Relaxed structures: Pm-3n Mo3Si(110) on Pm-3m NdCd(110)

2 cells of Mo3Si(110) on 3 of NdCd(110), with [1-10] along [1-11]; the film is strained by −4.2% and −4.2% in the plane and +3.0% along its normal. The learned potential PET-MAD placed the film on the substrate, for up to three pairs of terminations. DFT then relaxed up to 6 Å on each side of the interface, with the rest of the substrate held and the rest of the film rigid, and the same atoms of each slab alone.

The interface (15 Cd, 48 Mo, 15 Nd and 16 Si atoms), relaxed in r2SCAN+rVV10:
94
Lattice="3.8227 5.4061 0 -7.6454 5.4061 0 0 0 40.32" pbc="T T F"
Nd -3.825 5.405 6.923
Nd -0.003 5.405 6.923
Nd 3.82 5.405 6.923
Cd -1.91 2.705 7.224
Cd 1.913 2.705 7.224
Cd -1.91 8.111 7.224
Cd -5.729 5.41 9.613
Cd -1.906 5.41 9.613
Cd 1.917 5.41 9.613
Nd -0.007 2.701 9.928
Nd -3.83 8.107 9.928
Nd -0.007 8.107 9.928
Nd 0 0 12.639
Cd -1.911 2.703 12.639
Cd 1.911 2.703 12.639
Nd -3.823 5.406 12.639
Nd 0 5.406 12.639
Cd -1.911 8.109 12.639
Nd -0.008 2.598 15.21
Nd -3.544 2.95 15.31
Nd -3.909 8.017 15.341
Cd -1.714 5.711 15.385
Cd -5.839 5.235 15.513
Cd 1.784 5.412 15.512
Cd -1.7 8.01 17.605
Cd -1.756 2.042 17.916
Cd 1.291 2.32 17.946
Nd -0.421 5.14 18.311
Nd -4.115 5.524 18.488
Nd -4.185 9.87 18.462
Mo -2.919 3.304 20.282
Mo -6.855 6.359 20.301
Mo -1.999 8.412 20.319
Mo 1.602 5.984 20.381
Mo 1.314 3.357 21.248
Mo -2.54 5.989 21.321
Mo -4.414 7.389 21.286
Mo -0.639 4.63 21.405
Mo -4.958 4.654 21.948
Mo -1.113 1.927 22.049
Mo -0.128 7.392 22.033
Mo -3.909 10.107 21.961
Si -2.573 3.963 23.003
Si 1.318 5.343 23.014
Si -6.353 6.693 22.986
Si -2.52 8.061 23.003
Mo -4.896 8.743 23.841
Mo -0.144 3.289 23.884
Mo -3.995 5.995 23.851
Mo -1.092 6.029 23.879
Mo -0.615 0.606 24.766
Mo -2.529 1.959 24.77
Mo -4.445 3.313 24.762
Mo -6.352 4.667 24.762
Mo -2.049 4.672 25.659
Mo 0.806 4.658 25.662
Mo -5.865 7.385 25.651
Mo -3.015 7.353 25.651
Si -0.617 2.638 26.546
Si -4.44 5.341 26.546
Si -0.618 6.693 26.546
Si -4.441 9.396 26.546
Mo -3.011 3.309 27.427
Mo -6.834 6.012 27.427
Mo 1.775 6.021 27.427
Mo -2.048 8.724 27.427
Mo 1.294 3.314 28.325
Mo -0.618 4.666 28.325
Mo -2.528 6.017 28.325
Mo -4.441 7.369 28.325
Mo -1.094 1.963 29.218
Mo -4.917 4.666 29.218
Mo -0.14 7.366 29.219
Mo -3.963 10.069 29.219
Si -2.527 3.992 30.087
Si 1.293 5.342 30.089
Si -6.35 6.695 30.087
Si -2.529 8.045 30.089
Mo -0.099 3.372 30.984
Mo -1.136 5.961 30.985
Mo -3.922 6.075 30.984
Mo -4.959 8.664 30.985
Mo -0.615 0.61 31.8
Mo -2.526 1.962 31.799
Mo -4.438 3.313 31.8
Mo -6.348 4.665 31.799
Mo -2.108 4.576 32.847
Mo 0.881 4.752 32.847
Mo -5.931 7.279 32.847
Mo -2.942 7.455 32.847
Si -0.6 2.653 33.456
Si -4.423 5.356 33.456
Si -0.627 6.674 33.456
Si -4.449 9.377 33.456

The strained slab of Pm-3n Mo3Si(110) alone (48 Mo and 16 Si atoms), relaxed in r2SCAN+rVV10:
64
Lattice="3.8227 5.4061 0 -7.6454 5.4061 0 0 0 26.88" pbc="T T F"
Mo -3.312 3.139 6.859
Mo 1.381 5.738 6.858
Mo -7.134 5.842 6.859
Mo -2.442 8.441 6.858
Mo 0.946 3.087 7.817
Mo -0.966 4.439 7.816
Mo -2.877 5.79 7.818
Mo -4.788 7.142 7.816
Mo -1.456 1.717 8.489
Mo -5.278 4.42 8.489
Mo -0.475 7.16 8.49
Mo -4.298 9.863 8.49
Si -2.884 3.752 9.487
Si 0.953 5.125 9.487
Si -6.707 6.455 9.487
Si -2.87 7.828 9.487
Mo -0.501 3.068 10.358
Mo -4.324 5.771 10.358
Mo -1.43 5.809 10.358
Mo -5.253 8.512 10.358
Mo 2.857 5.79 11.243
Mo 0.946 7.142 11.243
Mo -0.965 8.493 11.243
Mo -2.877 9.845 11.243
Mo -2.391 4.45 12.144
Mo 0.46 4.427 12.144
Mo -3.363 7.13 12.144
Mo -6.214 7.153 12.144
Si -0.965 2.411 13.037
Si -4.788 5.114 13.037
Si -0.966 6.466 13.036
Si -4.788 9.169 13.036
Mo -3.359 3.082 13.917
Mo -7.182 5.785 13.917
Mo 1.427 5.794 13.917
Mo -2.395 8.498 13.917
Mo 0.946 3.087 14.815
Mo -0.966 4.439 14.815
Mo -2.876 5.791 14.815
Mo -4.788 7.142 14.815
Mo -1.442 1.736 15.709
Mo -5.265 4.439 15.709
Mo -0.488 7.14 15.71
Mo -4.31 9.843 15.71
Si -2.875 3.765 16.578
Si 0.945 5.115 16.579
Si -6.698 6.468 16.578
Si -2.877 7.818 16.579
Mo -0.447 3.145 17.474
Mo -1.484 5.734 17.475
Mo -4.269 5.848 17.474
Mo -5.307 8.437 17.475
Mo 2.86 5.789 18.29
Mo 0.949 7.142 18.289
Mo -0.963 8.492 18.29
Mo -2.874 9.845 18.289
Mo -2.456 4.35 19.338
Mo 0.533 4.525 19.337
Mo -6.279 7.053 19.338
Mo -3.29 7.228 19.337
Si -0.948 2.426 19.946
Si -4.77 5.129 19.946
Si -0.974 6.447 19.946
Si -4.797 9.15 19.946

The interface (15 Cd, 48 Mo, 15 Nd and 16 Si atoms), relaxed in r2SCAN+rVV10:
94
Lattice="3.8227 5.4061 0 -7.6454 5.4061 0 0 0 40.32" pbc="T T F"
Nd -3.825 5.405 6.655
Nd -0.003 5.405 6.655
Nd 3.82 5.405 6.655
Cd -1.91 2.705 6.955
Cd 1.913 2.705 6.955
Cd -1.91 8.111 6.955
Cd -5.729 5.41 9.344
Cd -1.906 5.41 9.344
Cd 1.917 5.41 9.344
Nd -0.007 2.701 9.659
Nd -3.83 8.107 9.659
Nd -0.007 8.107 9.659
Nd 0 0 12.37
Cd -1.911 2.703 12.37
Cd 1.911 2.703 12.37
Nd -3.823 5.406 12.37
Nd 0 5.406 12.37
Cd -1.911 8.109 12.37
Nd 0.072 2.809 15.021
Nd -3.756 2.969 15.024
Cd -5.698 5.523 15.027
Cd 1.698 5.636 15.048
Nd -3.758 8.064 15.04
Cd -1.639 5.588 15.316
Nd -3.948 10.223 17.382
Cd -1.833 2.195 17.488
Cd 1.621 2.328 17.771
Cd -1.58 7.929 17.771
Nd -3.77 5.676 18.193
Nd 0.093 4.865 18.526
Si -3.134 3.096 19.637
Si -6.811 5.95 19.702
Mo -1.513 1.269 20.276
Mo -5.463 3.93 20.319
Mo -1.003 6.556 20.378
Mo -4.57 9.205 20.368
Mo 0.719 2.535 21.364
Mo -1.21 3.865 21.38
Mo -3.139 5.178 21.412
Mo -5.01 6.58 21.408
Mo 1.194 5.246 22.008
Mo -2.621 7.931 22.082
Mo 0.206 7.86 22.139
Mo -3.625 10.57 22.147
Si -1.209 1.807 23.041
Si -5.044 4.503 23.053
Si -1.193 5.894 23.09
Si -5.024 8.615 23.075
Mo -2.637 3.846 23.944
Mo 0.24 3.877 23.93
Mo -6.459 6.557 23.946
Mo -3.583 6.573 23.96
Mo 2.624 5.212 24.831
Mo 0.717 6.563 24.836
Mo -1.197 7.915 24.837
Mo -3.109 9.267 24.837
Mo -0.713 2.516 25.732
Mo -4.535 5.219 25.732
Mo -1.677 5.211 25.732
Mo -5.499 7.914 25.732
Si -3.106 3.189 26.614
Si 0.716 4.54 26.613
Si -6.929 5.892 26.614
Si -3.107 7.243 26.613
Mo -0.714 6.572 27.495
Mo 2.145 6.562 27.495
Mo -4.536 9.275 27.495
Mo -1.677 9.265 27.495
Mo 0.713 2.504 28.379
Mo -1.202 3.858 28.38
Mo -3.11 5.207 28.379
Mo -5.025 6.561 28.38
Mo 1.192 5.211 29.262
Mo -2.63 7.914 29.262
Mo 0.244 7.927 29.287
Mo -3.578 10.63 29.287
Si -1.202 1.827 30.127
Si -5.025 4.53 30.127
Si -1.205 5.878 30.134
Si -5.027 8.581 30.134
Mo 0.199 3.809 31.033
Mo -3.624 6.512 31.033
Mo -2.613 3.883 31.128
Mo -6.436 6.586 31.128
Mo 2.605 5.2 31.835
Mo 0.711 6.536 31.837
Mo -1.218 7.903 31.835
Mo -3.111 9.239 31.837
Mo -0.765 2.445 32.764
Mo -4.588 5.148 32.764
Mo -1.586 5.339 32.813
Mo -5.409 8.042 32.813
Si 0.688 4.498 33.542
Si -3.135 7.201 33.542

The strained slab of Pm-3n Mo3Si(110) alone (48 Mo and 16 Si atoms), relaxed in r2SCAN+rVV10:
64
Lattice="3.8227 5.4061 0 -7.6454 5.4061 0 0 0 26.88" pbc="T T F"
Si -3.099 3.137 6.485
Si -6.922 5.84 6.485
Mo -1.538 1.29 7.191
Mo -5.361 3.993 7.191
Mo -0.724 6.497 7.255
Mo -4.546 9.2 7.255
Mo 0.74 2.472 8.195
Mo -1.184 3.831 8.198
Mo -3.083 5.175 8.195
Mo -5.007 6.534 8.198
Mo 1.226 5.199 8.838
Mo -2.597 7.902 8.838
Mo 0.226 7.839 8.981
Mo -3.597 10.542 8.981
Si -1.183 1.792 9.871
Si -5.006 4.495 9.871
Si -1.169 5.867 9.901
Si -4.991 8.57 9.901
Mo -2.604 3.837 10.778
Mo 0.279 3.86 10.762
Mo -6.427 6.54 10.778
Mo -3.543 6.563 10.762
Mo 2.654 5.196 11.653
Mo 0.746 6.544 11.653
Mo -1.169 7.899 11.653
Mo -3.076 9.247 11.653
Mo -0.679 2.503 12.559
Mo -4.502 5.206 12.559
Mo -1.643 5.198 12.558
Mo -5.466 7.901 12.558
Si -3.072 3.176 13.44
Si 0.75 4.527 13.44
Si -6.895 5.879 13.44
Si -3.073 7.23 13.44
Mo 2.179 6.549 14.321
Mo -0.68 6.559 14.321
Mo -4.503 9.262 14.321
Mo -1.644 9.252 14.321
Mo 0.747 2.491 15.206
Mo -1.168 3.845 15.206
Mo -3.076 5.194 15.206
Mo -4.991 6.548 15.206
Mo -3.545 2.509 16.113
Mo -7.367 5.211 16.113
Mo 1.226 5.198 16.088
Mo -2.597 7.901 16.088
Si -1.168 1.814 16.953
Si -4.991 4.517 16.953
Si -1.171 5.865 16.96
Si -4.994 8.568 16.96
Mo 0.232 3.796 17.86
Mo -3.59 6.499 17.86
Mo -2.58 3.87 17.955
Mo -6.402 6.573 17.955
Mo 2.639 5.187 18.661
Mo 0.745 6.523 18.663
Mo -1.184 7.89 18.661
Mo -3.078 9.226 18.663
Mo -0.731 2.432 19.591
Mo -4.554 5.135 19.591
Mo -1.553 5.326 19.64
Mo -5.375 8.029 19.64
Si 0.722 4.485 20.368
Si -3.101 7.188 20.368

The interface (15 Cd, 48 Mo, 15 Nd and 16 Si atoms), relaxed in r2SCAN+rVV10:
94
Lattice="3.8227 5.4061 0 -7.6454 5.4061 0 0 0 40.32" pbc="T T F"
Nd -3.825 5.405 6.95
Nd -0.003 5.405 6.95
Nd 3.82 5.405 6.95
Cd -1.91 2.705 7.251
Cd 1.913 2.705 7.251
Cd -1.91 8.111 7.251
Cd -5.729 5.41 9.639
Cd -1.906 5.41 9.639
Cd 1.917 5.41 9.639
Nd -0.007 2.701 9.954
Nd -3.83 8.107 9.954
Nd -0.007 8.107 9.954
Nd 0 0 12.665
Cd -1.911 2.703 12.665
Cd 1.911 2.703 12.665
Nd -3.823 5.406 12.665
Nd 0 5.406 12.665
Cd -1.911 8.109 12.665
Nd 0.032 2.727 15.29
Cd 1.901 5.421 15.271
Nd -3.871 7.97 15.344
Nd -3.799 2.716 15.386
Cd -1.784 5.406 15.393
Cd -5.928 5.348 15.458
Cd -5.938 7.644 18.017
Cd -1.225 3.022 18.059
Nd -3.749 5.174 18.072
Cd -2.242 8.21 18.129
Nd 3.311 5.154 18.193
Nd 0.073 6.003 18.405
Si 1.398 3.827 20.165
Si -6.09 5.192 20.166
Si -2.429 2.504 20.263
Si -2.367 6.497 20.261
Mo -0.049 1.704 20.762
Mo -4.665 7.332 20.801
Mo -0.953 4.526 20.864
Mo -3.893 4.385 21.002
Mo 1.456 5.845 21.838
Mo -4.276 9.914 21.845
Mo -0.472 7.183 21.914
Mo -2.384 8.545 21.928
Mo 0.942 3.102 22.65
Mo -1.86 3.156 22.727
Mo -2.881 5.813 22.74
Mo -5.707 5.913 22.659
Si -0.459 1.12 23.594
Si -4.287 3.828 23.625
Si -0.464 5.155 23.602
Si -4.31 7.866 23.601
Mo 1.92 4.489 24.482
Mo -1.902 7.198 24.516
Mo 0.967 7.188 24.504
Mo -2.862 9.91 24.483
Mo -0.464 3.142 25.389
Mo -2.378 4.489 25.393
Mo -4.293 5.841 25.393
Mo -6.202 7.198 25.383
Mo 0.014 5.848 26.288
Mo 2.873 5.84 26.287
Mo -0.95 8.543 26.287
Mo -3.808 8.551 26.288
Si -2.38 2.466 27.169
Si 1.444 3.818 27.17
Si -6.202 5.169 27.169
Si -2.379 6.521 27.17
Mo 0.013 1.795 28.051
Mo -3.81 4.498 28.051
Mo -0.95 4.488 28.05
Mo -4.773 7.191 28.05
Mo 1.442 5.844 28.946
Mo -0.468 7.196 28.947
Mo -2.38 8.547 28.946
Mo -4.291 9.899 28.947
Mo -1.911 3.127 29.818
Mo 0.975 3.155 29.818
Mo -5.734 5.83 29.818
Mo -2.847 5.858 29.818
Si -0.465 1.118 30.675
Si -4.287 3.821 30.675
Si -0.47 5.167 30.674
Si -4.293 7.87 30.674
Mo 1.939 4.517 31.668
Mo -1.883 7.22 31.668
Mo 0.948 7.17 31.67
Mo -2.874 9.873 31.67
Mo -0.468 3.141 32.348
Mo -4.29 5.844 32.348
Mo -2.377 4.494 32.353
Mo -6.2 7.197 32.353
Mo -0.049 5.767 33.278
Mo 2.938 5.913 33.276
Mo -3.871 8.47 33.278
Mo -0.884 8.616 33.276

The strained slab of Pm-3n Mo3Si(110) alone (48 Mo and 16 Si atoms), relaxed in r2SCAN+rVV10:
64
Lattice="3.8227 5.4061 0 -7.6454 5.4061 0 0 0 26.88" pbc="T T F"
Si -2.38 2.467 6.922
Si 1.386 3.739 6.922
Si -6.203 5.171 6.922
Si -2.437 6.442 6.922
Mo -0.066 1.686 7.492
Mo -3.888 4.389 7.492
Mo -0.928 4.521 7.492
Mo -4.751 7.224 7.492
Mo 1.414 5.806 8.525
Mo -0.497 7.158 8.525
Mo -2.409 8.509 8.525
Mo -4.32 9.861 8.525
Mo 0.896 3.046 9.367
Mo -1.89 3.16 9.367
Mo -2.927 5.749 9.367
Mo -5.713 5.863 9.367
Si -0.495 1.08 10.277
Si -4.317 3.783 10.277
Si -0.5 5.127 10.277
Si -4.323 7.83 10.277
Mo 1.895 4.459 11.16
Mo -1.928 7.162 11.16
Mo 0.933 7.154 11.16
Mo -2.889 9.857 11.16
Mo -0.498 3.103 12.061
Mo -2.409 4.455 12.061
Mo -4.32 5.806 12.061
Mo -6.231 7.158 12.061
Mo -0.015 5.81 12.954
Mo 2.843 5.802 12.953
Mo -3.838 8.513 12.954
Mo -0.98 8.505 12.953
Si -2.409 2.428 13.835
Si 1.414 3.78 13.836
Si -6.232 5.131 13.835
Si -2.409 6.483 13.836
Mo -0.016 1.757 14.716
Mo -3.839 4.46 14.716
Mo -0.98 4.45 14.716
Mo -4.803 7.153 14.716
Mo 1.413 5.806 15.611
Mo -0.498 7.158 15.613
Mo -2.41 8.509 15.611
Mo -4.321 9.861 15.613
Mo -1.941 3.089 16.484
Mo 0.946 3.117 16.484
Mo -5.764 5.792 16.484
Mo -2.877 5.82 16.484
Si -0.494 1.08 17.341
Si -4.317 3.783 17.341
Si -0.499 5.129 17.34
Si -4.322 7.832 17.34
Mo 1.91 4.479 18.334
Mo 0.919 7.132 18.336
Mo -1.913 7.182 18.334
Mo -2.904 9.835 18.336
Mo -0.497 3.103 19.014
Mo -2.407 4.456 19.019
Mo -4.32 5.806 19.014
Mo -6.23 7.159 19.019
Mo -0.078 5.729 19.944
Mo 2.909 5.875 19.942
Mo -3.901 8.432 19.944
Mo -0.914 8.578 19.942
